Relaxed surfaces of PtSi2 (Pnnm)

Miller indices refer to the conventional cell with roughly a = 5.6 Å, b = 6.1 Å, c = 2.8 Å. A slab's termination, or an adsorbate's site, needn't be the most stable one. Unless it was free, the lattice is the bulk crystal's, which may come from another functional.

A (110) slab with H added as an adsorbate (HPt18Si36), relaxed in RPBE with the first 30 atoms held:
55
Lattice="8.5681 0 0 -2.856 8.328 0 0 0 26.3457" pbc="T T F"
Si 0 6.293 6.526
Si 2.856 6.293 6.526
Si 5.712 6.293 6.526
Si 1.428 2.063 7.132
Si 4.284 2.063 7.132
Si 7.14 2.063 7.132
Pt 0 3.988 7.792
Pt 2.856 3.988 7.792
Pt 5.712 3.988 7.792
Pt -1.428 8.071 7.791
Pt 1.428 8.071 7.791
Pt 4.284 8.071 7.791
Si -1.428 5.777 8.757
Si 1.428 5.777 8.757
Si 4.284 5.777 8.757
Si 0 0.486 9.685
Si 2.856 0.486 9.685
Si 5.712 0.486 9.685
Si 0 2.829 9.996
Si 2.856 2.829 9.996
Si 5.712 2.829 9.996
Si -1.428 5.887 11.107
Si 1.428 5.887 11.107
Si 4.284 5.887 11.107
Pt 1.428 3.581 11.923
Pt 4.284 3.581 11.923
Pt 7.14 3.581 11.923
Pt 0 7.744 11.923
Pt 2.856 7.744 11.923
Pt 5.712 7.744 11.923
Si 1.421 1.275 12.739
Si 4.285 1.271 12.731
Si 7.143 1.273 12.755
Si -0.003 4.343 13.844
Si 2.858 4.327 13.851
Si 5.708 4.324 13.858
Si -0.011 6.689 14.157
Si 2.92 6.682 14.173
Si 5.658 6.681 14.18
Si 1.445 1.406 15.085
Si 4.277 1.389 15.076
Si 7.129 1.401 15.11
Pt 0.003 3.193 16.048
Pt 2.872 3.179 16.043
Pt -1.446 7.42 16.033
Pt 1.442 7.4 16.017
Pt 5.688 3.171 16.053
Pt 4.279 7.462 16.132
Si -1.475 5.097 16.662
Si 1.477 5.095 16.66
Si 4.286 5.122 17.028
Si 0.07 0.881 17.31
Si 2.885 0.878 17.339
Si 5.614 0.867 17.323
H 4.282 5.095 18.537
